Relaxed crystal structures

TlAuS2 (I-42d), relaxed in r2SCAN+rVV10:
{"group": "I-42d", "cell": {"a": 5.823, "c": 11.785}, "sites": [["Au", "4a", 0, 0, 0], ["Tl", "4b", 0, 0, 0.5], ["S", "8d", 0.2339, 0.25, 0.125]]}

TlAuTe2 (C2/m), relaxed in r2SCAN+rVV10:
{"group": "C2/m", "cell": {"a": 8.651, "b": 4.022, "c": 9.97, "beta": 132.56}, "sites": [["Au", "2a", 0, 0, 0], ["Tl", "2d", 0, -0.5, 0.5], ["Te", "4i", 0.5788, 0, 0.2163]]}

KAuTe2 (C2/m), relaxed in r2SCAN+rVV10:
{"group": "C2/m", "cell": {"a": 11.574, "b": 4.11, "c": 9.9, "beta": 142.16}, "sites": [["Au", "2a", 0, 0, 0], ["K", "2d", 0, -0.5, 0.5], ["Te", "4i", 0.6196, 0, 0.263]]}

TlCuTe2 (P4/nmm), relaxed in r2SCAN+rVV10:
{"group": "P4/nmm", "origin": 2, "cell": {"a": 4.302, "c": 12.085}, "sites": [["Te", "2a", 0.75, 0.25, 0], ["Cu", "2b", 0.75, 0.25, 0.5], ["Tl", "2c", 0.25, 0.25, 0.2392], ["Te", "2c", 0.25, 0.25, 0.6273]]}

TlCuSe2 (P-4m2), relaxed in r2SCAN+rVV10:
{"group": "P-4m2", "cell": {"a": 4.17, "c": 5.819}, "sites": [["Cu", "1a", 0, 0, 0], ["Tl", "1c", 0.5, 0.5, 0.5], ["Se", "2g", 0, 0.5, 0.2057]]}
